Relaxed structures from a DFT study of octamethylcyclotetrasiloxane adsorbed on bare Cu(111)

They can include metastable forms and reference structures, such as a clean host or a free molecule. Learned potentials proposed many of the starting structures, and made any amorphous part.

A slab (C8Cu108H24O4Si4), relaxed in r2SCAN+rVV10 with the first 54 atoms held:
148
Lattice="13.0813 0 0 -6.5407 11.3288 0 0 0 30" pbc="T T F"
Cu 2.907 0 5
Cu 7.267 0 5
Cu 11.628 0 5
Cu 0.727 1.259 5
Cu 5.087 1.259 5
Cu 9.448 1.259 5
Cu -1.454 2.518 5
Cu 2.907 2.518 5
Cu 7.267 2.518 5
Cu 0.727 3.776 5
Cu 5.087 3.776 5
Cu 9.448 3.776 5
Cu -1.454 5.035 5
Cu 2.907 5.035 5
Cu 7.267 5.035 5
Cu -3.634 6.294 5
Cu 0.727 6.294 5
Cu 5.087 6.294 5
Cu -1.454 7.553 5
Cu 2.907 7.553 5
Cu 7.267 7.553 5
Cu -3.634 8.811 5
Cu 0.727 8.811 5
Cu 5.087 8.811 5
Cu -5.814 10.07 5
Cu -1.454 10.07 5
Cu 2.907 10.07 5
Cu 1.454 0 7.056
Cu 5.814 0 7.056
Cu 10.174 0 7.056
Cu -0.727 1.259 7.056
Cu 3.634 1.259 7.056
Cu 7.994 1.259 7.056
Cu 1.454 2.518 7.056
Cu 5.814 2.518 7.056
Cu 10.174 2.518 7.056
Cu -0.727 3.776 7.056
Cu 3.634 3.776 7.056
Cu 7.994 3.776 7.056
Cu -2.907 5.035 7.056
Cu 1.454 5.035 7.056
Cu 5.814 5.035 7.056
Cu -0.727 6.294 7.056
Cu 3.634 6.294 7.056
Cu 7.994 6.294 7.056
Cu -2.907 7.553 7.056
Cu 1.454 7.553 7.056
Cu 5.814 7.553 7.056
Cu -5.087 8.811 7.056
Cu -0.727 8.811 7.056
Cu 3.634 8.811 7.056
Cu -2.907 10.07 7.056
Cu 1.454 10.07 7.056
Cu 5.814 10.07 7.056
Cu 2.174 1.246 9.102
Cu 6.535 1.246 9.098
Cu 10.894 1.247 9.101
Cu -0.008 2.505 9.103
Cu 4.354 2.504 9.099
Cu 8.712 2.506 9.098
Cu 2.174 3.764 9.096
Cu 6.532 3.763 9.1
Cu 10.894 3.764 9.102
Cu -0.007 5.023 9.098
Cu 4.352 5.019 9.099
Cu 8.713 5.024 9.098
Cu -2.188 6.283 9.098
Cu 2.172 6.278 9.098
Cu 6.532 6.28 9.1
Cu -0.007 7.538 9.1
Cu 4.352 7.537 9.099
Cu 8.715 7.539 9.096
Cu -2.186 8.798 9.1
Cu 2.172 8.797 9.1
Cu 6.534 8.797 9.099
Cu -4.366 10.057 9.102
Cu -0.005 10.056 9.098
Cu 4.351 10.056 9.098
Cu -2.186 11.315 9.101
Cu 2.173 11.314 9.099
Cu 6.536 11.316 9.1
Cu 0.716 1.24 11.142
Cu 5.081 1.242 11.135
Cu 9.431 1.24 11.128
Cu 2.897 2.504 11.135
Cu 7.256 2.498 11.141
Cu 11.615 2.5 11.142
Cu 0.721 3.761 11.133
Cu 5.077 3.756 11.141
Cu 9.431 3.759 11.135
Cu -1.463 5.022 11.132
Cu 2.896 5.016 11.141
Cu 7.256 5.013 11.14
Cu 0.716 6.274 11.141
Cu 5.075 6.267 11.133
Cu 9.438 6.273 11.14
Cu -1.463 7.532 11.142
Cu 2.892 7.53 11.135
Cu 7.263 7.529 11.13
Cu -3.642 8.786 11.135
Cu 0.715 8.79 11.141
Cu 5.076 8.789 11.129
Cu -1.459 10.047 11.135
Cu 2.893 10.048 11.138
Cu 7.255 10.049 11.14
Cu -3.64 11.309 11.134
Cu 0.713 11.309 11.137
Cu 5.078 11.307 11.129
H -3.829 11.278 13.374
H 11.225 2.188 13.575
H 5.007 8.416 13.612
H 4.209 10.925 13.753
H -0.838 3.607 13.862
H 6.247 7.185 13.872
H 9.24 0.383 14.22
H 2.816 9.947 14.223
C -1.53 2.906 14.34
C 5.463 7.766 14.368
C 3.36 10.87 14.446
C -3.518 11.305 14.429
H 3.575 0.907 14.581
H -2.842 10.462 14.59
H 10.671 3.466 14.665
H 4.693 7.07 14.713
O 0.54 1.146 15.086
O 7.261 9.815 15.089
Si -5.042 11.204 15.472
Si -0.696 2.006 15.732
Si 6.167 8.788 15.747
Si 3.969 10.916 16.206
O 11.33 0.982 16.451
O 4.977 9.653 16.464
H 0.686 3.847 16.613
H 7.81 7.177 16.627
C -0.064 3.169 17.028
C 6.971 7.739 17.045
H 8.448 0.33 17.331
H 2.037 9.896 17.34
C -4.671 11.233 17.294
H -0.876 3.775 17.436
C 2.602 10.824 17.446
H 6.26 7.021 17.461
H 2.383 0.827 17.576
H -4.031 10.396 17.58
H 0.393 2.624 17.857
H 7.347 8.349 17.868
H -5.591 11.168 17.883
H 3.004 10.858 18.461

A slab (C8Cu108H24O4Si4), relaxed in r2SCAN+rVV10 with the first 54 atoms held:
148
Lattice="13.0813 0 0 -6.5407 11.3288 0 0 0 30" pbc="T T F"
Cu 2.907 0 5
Cu 7.267 0 5
Cu 11.628 0 5
Cu 0.727 1.259 5
Cu 5.087 1.259 5
Cu 9.448 1.259 5
Cu -1.454 2.518 5
Cu 2.907 2.518 5
Cu 7.267 2.518 5
Cu 0.727 3.776 5
Cu 5.087 3.776 5
Cu 9.448 3.776 5
Cu -1.454 5.035 5
Cu 2.907 5.035 5
Cu 7.267 5.035 5
Cu -3.634 6.294 5
Cu 0.727 6.294 5
Cu 5.087 6.294 5
Cu -1.454 7.553 5
Cu 2.907 7.553 5
Cu 7.267 7.553 5
Cu -3.634 8.811 5
Cu 0.727 8.811 5
Cu 5.087 8.811 5
Cu -5.814 10.07 5
Cu -1.454 10.07 5
Cu 2.907 10.07 5
Cu 1.454 0 7.056
Cu 5.814 0 7.056
Cu 10.174 0 7.056
Cu -0.727 1.259 7.056
Cu 3.634 1.259 7.056
Cu 7.994 1.259 7.056
Cu 1.454 2.518 7.056
Cu 5.814 2.518 7.056
Cu 10.174 2.518 7.056
Cu -0.727 3.776 7.056
Cu 3.634 3.776 7.056
Cu 7.994 3.776 7.056
Cu -2.907 5.035 7.056
Cu 1.454 5.035 7.056
Cu 5.814 5.035 7.056
Cu -0.727 6.294 7.056
Cu 3.634 6.294 7.056
Cu 7.994 6.294 7.056
Cu -2.907 7.553 7.056
Cu 1.454 7.553 7.056
Cu 5.814 7.553 7.056
Cu -5.087 8.811 7.056
Cu -0.727 8.811 7.056
Cu 3.634 8.811 7.056
Cu -2.907 10.07 7.056
Cu 1.454 10.07 7.056
Cu 5.814 10.07 7.056
Cu 2.171 1.242 9.097
Cu 6.531 1.246 9.099
Cu 10.894 1.245 9.1
Cu -0.008 2.502 9.1
Cu 4.353 2.503 9.099
Cu 8.716 2.504 9.097
Cu 2.171 3.762 9.099
Cu 6.535 3.764 9.103
Cu 10.896 3.762 9.099
Cu -0.007 5.02 9.099
Cu 4.353 5.022 9.099
Cu 8.714 5.022 9.103
Cu -2.185 6.281 9.098
Cu 2.172 6.283 9.102
Cu 6.535 6.281 9.102
Cu -0.009 7.542 9.097
Cu 4.352 7.542 9.102
Cu 8.715 7.54 9.099
Cu -2.188 8.799 9.1
Cu 2.172 8.8 9.103
Cu 6.535 8.8 9.095
Cu -4.369 10.055 9.099
Cu -0.009 10.059 9.098
Cu 4.352 10.059 9.099
Cu -2.19 11.314 9.1
Cu 2.171 11.318 9.098
Cu 6.532 11.314 9.099
Cu 0.714 1.236 11.14
Cu 5.076 1.232 11.136
Cu 9.438 1.239 11.142
Cu 2.89 2.49 11.127
Cu 7.261 2.493 11.129
Cu 11.617 2.496 11.142
Cu 0.711 3.754 11.139
Cu 5.074 3.756 11.133
Cu 9.441 3.753 11.136
Cu -1.467 5.015 11.139
Cu 2.895 5.014 11.129
Cu 7.259 5.015 11.144
Cu 0.708 6.276 11.129
Cu 5.075 6.275 11.136
Cu 9.442 6.278 11.133
Cu -1.466 7.534 11.141
Cu 2.894 7.535 11.142
Cu 7.257 7.541 11.131
Cu -3.645 8.793 11.141
Cu 0.709 8.795 11.135
Cu 5.082 8.797 11.131
Cu -1.467 10.05 11.142
Cu 2.897 10.058 11.133
Cu 7.257 10.052 11.143
Cu -3.647 11.307 11.139
Cu 0.716 11.307 11.139
Cu 5.077 11.31 11.141
H 6.965 4.899 13.556
H 2.822 7.262 13.555
H 4.757 3.484 13.719
H 2.574 4.701 13.746
H 7.879 6.376 13.902
H 3.642 8.8 13.87
H 5.969 2.239 14.049
H 4.246 1.833 14.087
H 0.918 5.174 14.142
H 1.382 3.466 14.162
C 4.979 2.605 14.339
C 7.542 5.426 14.329
C 2.991 8.04 14.313
C 1.722 4.479 14.402
H 2.026 8.503 14.533
H 8.423 4.821 14.556
O 5.152 6.541 15.306
Si 6.465 5.706 15.816
Si 3.779 7.277 15.812
Si 4.917 3.061 16.145
Si 2.223 4.641 16.19
O 5.986 4.267 16.424
O 3.409 3.568 16.514
O 2.773 6.159 16.453
H 7.627 7.634 16.829
H 4.87 9.272 16.769
H 6.349 1.274 17.046
H 4.644 0.813 17.109
C 4.145 8.535 17.12
C 5.341 1.641 17.248
H 0.429 3.311 17.227
H 0 5.025 17.175
C 7.352 6.629 17.156
C 0.818 4.324 17.349
H 8.266 6.105 17.444
H 3.236 9.068 17.406
H 6.728 6.72 18.047
H 4.548 8.064 18.019
H 5.297 1.946 18.296
H 1.144 4.438 18.384

A slab (C8Cu108H24O4Si4), relaxed in r2SCAN+rVV10 with the first 54 atoms held:
148
Lattice="13.0813 0 0 -6.5407 11.3288 0 0 0 30" pbc="T T F"
Cu 2.907 0 5
Cu 7.267 0 5
Cu 11.628 0 5
Cu 0.727 1.259 5
Cu 5.087 1.259 5
Cu 9.448 1.259 5
Cu -1.454 2.518 5
Cu 2.907 2.518 5
Cu 7.267 2.518 5
Cu 0.727 3.776 5
Cu 5.087 3.776 5
Cu 9.448 3.776 5
Cu -1.454 5.035 5
Cu 2.907 5.035 5
Cu 7.267 5.035 5
Cu -3.634 6.294 5
Cu 0.727 6.294 5
Cu 5.087 6.294 5
Cu -1.454 7.553 5
Cu 2.907 7.553 5
Cu 7.267 7.553 5
Cu -3.634 8.811 5
Cu 0.727 8.811 5
Cu 5.087 8.811 5
Cu -5.814 10.07 5
Cu -1.454 10.07 5
Cu 2.907 10.07 5
Cu 1.454 0 7.056
Cu 5.814 0 7.056
Cu 10.174 0 7.056
Cu -0.727 1.259 7.056
Cu 3.634 1.259 7.056
Cu 7.994 1.259 7.056
Cu 1.454 2.518 7.056
Cu 5.814 2.518 7.056
Cu 10.174 2.518 7.056
Cu -0.727 3.776 7.056
Cu 3.634 3.776 7.056
Cu 7.994 3.776 7.056
Cu -2.907 5.035 7.056
Cu 1.454 5.035 7.056
Cu 5.814 5.035 7.056
Cu -0.727 6.294 7.056
Cu 3.634 6.294 7.056
Cu 7.994 6.294 7.056
Cu -2.907 7.553 7.056
Cu 1.454 7.553 7.056
Cu 5.814 7.553 7.056
Cu -5.087 8.811 7.056
Cu -0.727 8.811 7.056
Cu 3.634 8.811 7.056
Cu -2.907 10.07 7.056
Cu 1.454 10.07 7.056
Cu 5.814 10.07 7.056
Cu 2.172 1.245 9.099
Cu 6.532 1.245 9.102
Cu 10.895 1.244 9.099
Cu -0.007 2.504 9.103
Cu 4.353 2.501 9.1
Cu 8.717 2.504 9.098
Cu 2.17 3.763 9.1
Cu 6.536 3.764 9.099
Cu 10.895 3.763 9.099
Cu -0.008 5.021 9.102
Cu 4.355 5.024 9.095
Cu 8.715 5.022 9.101
Cu -2.188 6.282 9.099
Cu 2.173 6.284 9.1
Cu 6.535 6.281 9.1
Cu -0.01 7.542 9.097
Cu 4.352 7.542 9.1
Cu 8.714 7.539 9.099
Cu -2.19 8.797 9.098
Cu 2.172 8.801 9.101
Cu 6.534 8.799 9.098
Cu -4.37 10.054 9.098
Cu -0.008 10.058 9.099
Cu 4.353 10.058 9.1
Cu -2.188 11.315 9.103
Cu 2.174 11.317 9.098
Cu 6.532 11.314 9.099
Cu 0.715 1.235 11.137
Cu 5.077 1.237 11.143
Cu 9.438 1.238 11.141
Cu 2.893 2.497 11.136
Cu 7.263 2.495 11.129
Cu 11.614 2.496 11.137
Cu 0.713 3.758 11.145
Cu 5.075 3.758 11.124
Cu 9.439 3.756 11.138
Cu -1.47 5.017 11.136
Cu 2.898 5.015 11.125
Cu 7.26 5.019 11.139
Cu 0.712 6.28 11.13
Cu 5.079 6.279 11.129
Cu 9.436 6.276 11.141
Cu -1.466 7.533 11.14
Cu 2.894 7.538 11.139
Cu 7.257 7.536 11.14
Cu -3.646 8.791 11.14
Cu 0.714 8.793 11.141
Cu 5.078 8.796 11.137
Cu -1.465 10.044 11.134
Cu 7.255 10.049 11.142
Cu 2.897 10.052 11.141
Cu -3.651 11.305 11.132
Cu 0.72 11.305 11.136
Cu 5.077 11.309 11.141
H 5.04 1.596 13.575
H 1.223 4.474 13.608
H 5.59 4.147 13.742
H 3.578 5.684 13.74
H 4.05 0.173 13.932
H 0.174 3.096 13.968
H 7.176 3.453 14.094
H 6.951 5.21 14.114
H 2.562 7.076 14.126
H 4.325 7.236 14.138
C 4.799 0.853 14.348
C 0.612 4.005 14.391
C 6.483 4.254 14.37
C 3.495 6.567 14.385
H 5.706 0.279 14.553
H -0.202 4.694 14.631
O 2.871 2.629 15.354
Si 4.146 1.73 15.849
Si 1.669 3.616 15.866
Si 6.012 4.162 16.172
Si 3.527 6.064 16.179
O 5.299 2.717 16.454
O 2.321 4.994 16.454
O 4.965 5.367 16.511
H 0.298 1.85 16.913
H -3.721 11.239 16.862
H 8.199 3.53 17.109
H 2.34 7.993 17.141
C 3.643 0.55 17.186
C 0.696 2.817 17.226
H 7.969 5.281 17.157
H 4.09 8.24 17.182
C 7.47 4.32 17.295
C 3.298 7.501 17.318
H -0.145 3.449 17.518
H -2.06 11.235 17.464
H 3.326 1.084 18.084
H 1.314 2.66 18.112
H 7.156 4.251 18.338
H 3.321 7.172 18.359

The free adsorbate (C8H24O4Si4), relaxed in r2SCAN+rVV10:
40
C8H24O4Si4
C -0.926 3.214 -1.432
Si -0.154 2.27 -0.036
C 0.45 3.384 1.317
O 1.094 1.412 -0.656
Si 2.079 0.148 -0.333
C 3.526 0.244 -1.481
C 2.572 0.191 1.46
O 1.282 -1.246 -0.643
Si 0.169 -2.27 -0.02
C 0.922 -3.279 1.34
C -0.455 -3.324 -1.412
O -1.06 -1.411 0.633
Si -2.062 -0.146 0.368
C -2.669 -0.193 -1.389
C -3.434 -0.238 1.605
O -1.245 1.247 0.625
H -0.214 3.918 -1.867
H -1.253 2.54 -2.226
H -1.795 3.783 -1.093
H 1.217 4.07 0.953
H 0.879 2.803 2.137
H -0.368 3.98 1.726
H 4.085 1.17 -1.336
H 4.21 -0.593 -1.328
H 3.188 0.216 -2.519
H 3.1 1.115 1.705
H 3.226 -0.646 1.713
H 1.69 0.131 2.103
H 0.195 -3.983 1.752
H 1.262 -2.639 2.157
H 1.779 -3.853 0.981
H -0.874 -2.709 -2.211
H -1.232 -4.012 -1.073
H 0.355 -3.918 -1.842
H -3.214 -1.117 -1.597
H -3.336 0.645 -1.602
H -1.832 -0.137 -2.09
H -3.03 -0.206 2.619
H -4.002 -1.164 1.499
H -4.125 0.6 1.493

A slab (C8Cu108H24O4Si4), relaxed in rev-vdW-DF2 with the first 54 atoms held:
148
Lattice="13.2553 0 0 -6.6277 11.4794 0 0 0 30.399" pbc="T T F"
Cu 2.946 0 5.066
Cu 7.364 0 5.066
Cu 11.783 0 5.066
Cu 0.737 1.276 5.066
Cu 5.155 1.276 5.066
Cu 9.574 1.276 5.066
Cu -1.473 2.551 5.066
Cu 2.946 2.551 5.066
Cu 7.364 2.551 5.066
Cu 0.737 3.826 5.066
Cu 5.155 3.826 5.066
Cu 9.574 3.826 5.066
Cu -1.473 5.102 5.066
Cu 2.946 5.102 5.066
Cu 7.364 5.102 5.066
Cu -3.682 6.378 5.066
Cu 0.737 6.378 5.066
Cu 5.155 6.378 5.066
Cu -1.473 7.654 5.066
Cu 2.946 7.654 5.066
Cu 7.364 7.654 5.066
Cu -3.682 8.928 5.066
Cu 0.737 8.928 5.066
Cu 5.155 8.928 5.066
Cu -5.891 10.204 5.066
Cu -1.473 10.204 5.066
Cu 2.946 10.204 5.066
Cu 1.473 0 7.15
Cu 5.891 0 7.15
Cu 10.309 0 7.15
Cu -0.737 1.276 7.15
Cu 3.682 1.276 7.15
Cu 8.1 1.276 7.15
Cu 1.473 2.551 7.15
Cu 5.891 2.551 7.15
Cu 10.309 2.551 7.15
Cu -0.737 3.826 7.15
Cu 3.682 3.826 7.15
Cu 8.1 3.826 7.15
Cu -2.946 5.102 7.15
Cu 1.473 5.102 7.15
Cu 5.891 5.102 7.15
Cu -0.737 6.378 7.15
Cu 3.682 6.378 7.15
Cu 8.1 6.378 7.15
Cu -2.946 7.654 7.15
Cu 1.473 7.654 7.15
Cu 5.891 7.654 7.15
Cu -5.155 8.928 7.15
Cu -0.737 8.928 7.15
Cu 3.682 8.928 7.15
Cu -2.946 10.204 7.15
Cu 1.473 10.204 7.15
Cu 5.891 10.204 7.15
Cu 2.2 1.259 9.22
Cu 6.619 1.258 9.218
Cu 11.035 1.258 9.218
Cu -0.009 2.534 9.219
Cu 4.409 2.533 9.219
Cu 8.826 2.535 9.218
Cu 2.201 3.81 9.216
Cu 6.617 3.809 9.22
Cu 11.036 3.81 9.219
Cu -0.01 5.085 9.218
Cu 4.407 5.082 9.218
Cu 8.826 5.085 9.219
Cu -2.22 6.362 9.218
Cu 2.199 6.358 9.218
Cu 6.617 6.359 9.218
Cu -0.01 7.635 9.22
Cu 4.408 7.633 9.219
Cu 8.828 7.634 9.216
Cu -2.218 8.911 9.219
Cu 2.198 8.909 9.218
Cu 6.618 8.91 9.22
Cu -4.428 10.185 9.22
Cu -0.008 10.185 9.218
Cu 4.408 10.186 9.218
Cu -2.217 11.462 9.219
Cu 2.199 11.462 9.218
Cu 6.62 11.462 9.22
Cu 0.721 1.249 11.291
Cu 9.555 1.25 11.283
Cu 5.143 1.251 11.284
Cu 2.931 2.527 11.287
Cu 7.349 2.524 11.291
Cu 11.766 2.525 11.281
Cu 0.725 3.803 11.281
Cu 5.14 3.799 11.291
Cu 9.555 3.801 11.286
Cu -1.488 5.079 11.282
Cu 2.931 5.075 11.291
Cu 7.349 5.074 11.291
Cu 5.139 6.345 11.282
Cu 9.558 6.349 11.291
Cu 0.722 6.351 11.29
Cu -1.487 7.626 11.291
Cu 2.927 7.624 11.286
Cu 7.353 7.622 11.282
Cu -3.696 8.897 11.285
Cu 0.722 8.9 11.291
Cu 5.138 8.9 11.281
Cu -1.484 10.174 11.284
Cu 2.927 10.175 11.282
Cu 7.348 10.176 11.291
Cu -3.695 11.452 11.28
Cu 0.72 11.452 11.288
Cu 5.141 11.452 11.282
H -3.773 11.382 13.648
H 11.746 2.576 13.876
H 5.024 8.878 13.865
H 4.384 11.477 14.024
H -0.346 3.888 14.185
H 6.116 7.508 14.181
H 9.565 0.915 14.508
H 2.904 10.613 14.506
C 5.384 8.187 14.648
C 10.159 0.013 14.726
C -1.11 3.248 14.656
C -3.464 11.372 14.71
H 3.8 0.775 14.878
H -2.861 10.466 14.871
H -1.934 3.895 14.998
H 4.526 7.585 14.986
O 0.786 1.278 15.401
O 7.364 10.072 15.398
Si -4.986 11.398 15.778
Si 6.161 9.145 16.046
Si -0.376 2.253 16.052
Si 10.769 0 16.496
O 11.713 1.326 16.759
O 5.037 10.12 16.756
H 1.182 3.947 16.968
H 7.644 7.379 16.954
C 0.36 3.339 17.374
C 6.851 8.023 17.364
H 8.771 0.927 17.627
H 2.109 10.625 17.622
C -4.583 11.388 17.605
C 9.389 0.024 17.74
H -0.398 4.022 17.785
H 6.063 7.373 17.774
H 2.649 0.786 17.879
H -4.01 10.488 17.876
H 0.757 2.738 18.205
H 7.275 8.603 18.196
H -5.5 11.403 18.214
H 9.793 0.013 18.762

A slab (C8Cu108H24O4Si4), relaxed in vdW-DF2 with the first 54 atoms held:
148
Lattice="13.7917 0 0 -6.8958 11.9439 0 0 0 31.629" pbc="T T F"
Cu 3.065 0 5.271
Cu 7.662 0 5.271
Cu 12.259 0 5.271
Cu 0.766 1.327 5.271
Cu 5.363 1.327 5.271
Cu 9.961 1.327 5.271
Cu -1.533 2.655 5.271
Cu 3.065 2.655 5.271
Cu 7.662 2.655 5.271
Cu 0.767 3.981 5.271
Cu 5.363 3.981 5.271
Cu 9.961 3.981 5.271
Cu -1.533 5.308 5.271
Cu 3.065 5.308 5.271
Cu 7.662 5.308 5.271
Cu -3.831 6.636 5.271
Cu 0.766 6.636 5.271
Cu 5.363 6.636 5.271
Cu -1.533 7.963 5.271
Cu 3.065 7.963 5.271
Cu 7.662 7.963 5.271
Cu -3.831 9.289 5.271
Cu 0.767 9.289 5.271
Cu 5.363 9.289 5.271
Cu -6.13 10.617 5.271
Cu -1.533 10.617 5.271
Cu 3.065 10.617 5.271
Cu 1.533 0 7.439
Cu 6.13 0 7.439
Cu 10.726 0 7.439
Cu -0.766 1.327 7.439
Cu 3.831 1.327 7.439
Cu 8.428 1.327 7.439
Cu 1.533 2.655 7.439
Cu 6.13 2.655 7.439
Cu 10.726 2.655 7.439
Cu -0.766 3.981 7.439
Cu 3.831 3.981 7.439
Cu 8.428 3.981 7.439
Cu -3.065 5.308 7.439
Cu 1.533 5.308 7.439
Cu 6.13 5.308 7.439
Cu -0.767 6.636 7.439
Cu 3.831 6.636 7.439
Cu 8.428 6.636 7.439
Cu -3.065 7.963 7.439
Cu 1.533 7.963 7.439
Cu 6.13 7.963 7.439
Cu -5.363 9.289 7.439
Cu -0.767 9.289 7.439
Cu 3.831 9.289 7.439
Cu -3.065 10.617 7.439
Cu 1.533 10.617 7.439
Cu 6.13 10.617 7.439
Cu 2.283 1.3 9.59
Cu 6.881 1.3 9.589
Cu 11.475 1.299 9.585
Cu -0.015 2.627 9.587
Cu 4.582 2.627 9.59
Cu 9.176 2.629 9.588
Cu 2.285 3.954 9.588
Cu 6.879 3.954 9.591
Cu 11.475 3.956 9.587
Cu -0.017 5.282 9.588
Cu 4.58 5.279 9.589
Cu 9.177 5.281 9.59
Cu -2.316 6.61 9.589
Cu 2.282 6.607 9.589
Cu 6.879 6.607 9.589
Cu -0.016 7.935 9.59
Cu 4.58 7.933 9.589
Cu 9.178 7.933 9.587
Cu -2.314 9.262 9.589
Cu 2.281 9.26 9.588
Cu 6.88 9.261 9.589
Cu -4.613 10.588 9.589
Cu -0.014 10.588 9.588
Cu 4.58 10.589 9.587
Cu -2.313 11.916 9.589
Cu 2.281 11.916 9.588
Cu 6.881 11.916 9.587
Cu 0.742 1.284 11.749
Cu 5.341 1.287 11.747
Cu 9.933 1.288 11.741
Cu 12.234 2.614 11.734
Cu 0.746 3.943 11.74
Cu -1.558 5.27 11.743
Cu 5.338 6.591 11.746
Cu 3.038 7.92 11.75
Cu 7.64 7.918 11.745
Cu -3.856 9.244 11.746
Cu 5.337 9.25 11.74
Cu -1.553 10.572 11.744
Cu 3.037 10.574 11.742
Cu -3.855 11.902 11.739
Cu 5.341 11.904 11.738
Cu 3.04 2.614 11.751
Cu 7.637 2.613 11.753
Cu 5.338 3.939 11.753
Cu 9.935 3.94 11.75
Cu 3.041 5.268 11.754
Cu 7.637 5.266 11.752
Cu 0.742 6.595 11.752
Cu 9.936 6.593 11.753
Cu -1.557 7.921 11.753
Cu 0.742 9.248 11.754
Cu 7.637 10.575 11.75
Cu 0.741 11.902 11.751
H -3.835 11.662 14.356
H -0.992 2.78 14.553
H 5.419 9.388 14.551
H 11.667 0.195 14.654
H 0.277 3.953 14.919
H 6.438 7.997 14.936
H 10.283 1.178 15.145
H 3.268 11.357 15.152
C -0.561 3.396 15.35
C 10.832 0.255 15.36
C 5.719 8.708 15.356
C -3.509 11.634 15.402
H 4.084 0.519 15.554
H -2.967 10.696 15.555
H -1.323 4.116 15.664
H 4.833 8.148 15.669
O 1.128 1.252 16.195
O -6.011 10.501 16.196
Si -4.993 11.767 16.534
Si 0 2.319 16.781
Si 6.473 9.664 16.786
Si 11.456 0.215 17.138
O 12.495 1.481 17.39
O 5.362 10.731 17.401
H 1.61 3.892 17.837
H 7.775 7.83 17.849
C 0.739 3.327 18.18
C 7.011 8.536 18.185
H 9.509 1.269 18.263
H 2.481 11.449 18.292
C 10.073 0.342 18.392
C -4.516 11.725 18.356
H 3.051 0.608 18.607
H 0.009 4.04 18.575
H 6.164 7.96 18.569
H -4.005 10.792 18.608
H 1.056 2.684 19.005
H 7.425 9.113 19.016
H -5.398 11.805 18.998
H 10.473 0.328 19.408

The free adsorbate (C8H24O4Si4), relaxed in rev-vdW-DF2:
40
C8H24O4Si4
C 2.096 0.561 2.298
Si 2.06 -0.008 0.523
C 3.751 -0.369 -0.166
O 1.375 1.151 -0.434
Si 0.005 2.074 -0.467
C 0.37 3.745 0.267
C -0.571 2.159 -2.238
O -1.151 1.364 0.475
Si -2.072 -0.008 0.474
C -3.746 0.375 -0.242
C -2.149 -0.631 2.23
O -1.364 -1.137 -0.501
Si 0.007 -2.058 -0.531
C -0.374 -3.751 0.141
C 0.623 -2.088 -2.29
O 1.14 -1.378 0.46
H 2.71 1.466 2.414
H 1.078 0.794 2.645
H 2.508 -0.217 2.957
H 4.394 0.522 -0.128
H 3.679 -0.687 -1.217
H 4.245 -1.172 0.399
H 1.171 4.254 -0.288
H -0.521 4.389 0.249
H 0.692 3.644 1.314
H 0.205 2.589 -2.888
H -1.476 2.776 -2.334
H -0.805 1.151 -2.613
H -4.39 -0.517 -0.246
H -3.65 0.726 -1.281
H -4.254 1.161 0.336
H -1.139 -0.876 2.593
H -2.765 -1.54 2.304
H -2.576 0.126 2.903
H -1.162 -4.243 -0.448
H 0.517 -4.395 0.124
H -0.721 -3.683 1.183
H 0.867 -1.069 -2.628
H -0.137 -2.498 -2.971
H 1.531 -2.703 -2.384

The free adsorbate (C8H24O4Si4), relaxed in vdW-DF2:
40
C8H24O4Si4
C 2.186 0.466 2.327
Si 2.109 -0.007 0.511
C 3.8 -0.316 -0.234
O 1.388 1.206 -0.363
Si 0.005 2.122 -0.454
C 0.316 3.792 0.336
C -0.475 2.249 -2.265
O -1.205 1.377 0.405
Si -2.12 -0.008 0.462
C -3.794 0.324 -0.313
C -2.239 -0.537 2.26
O -1.379 -1.194 -0.432
Si 0.006 -2.107 -0.52
C -0.323 -3.801 0.211
C 0.529 -2.177 -2.322
O 1.196 -1.39 0.39
H 2.78 1.372 2.475
H 1.183 0.654 2.72
H 2.634 -0.332 2.925
H 4.431 0.575 -0.166
H 3.712 -0.583 -1.291
H 4.313 -1.134 0.278
H 1.132 4.319 -0.165
H -0.574 4.425 0.288
H 0.588 3.676 1.389
H 0.32 2.713 -2.853
H -1.382 2.847 -2.393
H -0.665 1.256 -2.684
H -4.425 -0.568 -0.287
H -3.682 0.624 -1.358
H -4.319 1.126 0.213
H -1.245 -0.738 2.67
H -2.836 -1.447 2.366
H -2.701 0.242 2.872
H -1.127 -4.311 -0.326
H 0.569 -4.432 0.164
H -0.618 -3.717 1.26
H 0.728 -1.173 -2.706
H -0.253 -2.623 -2.943
H 1.438 -2.771 -2.448
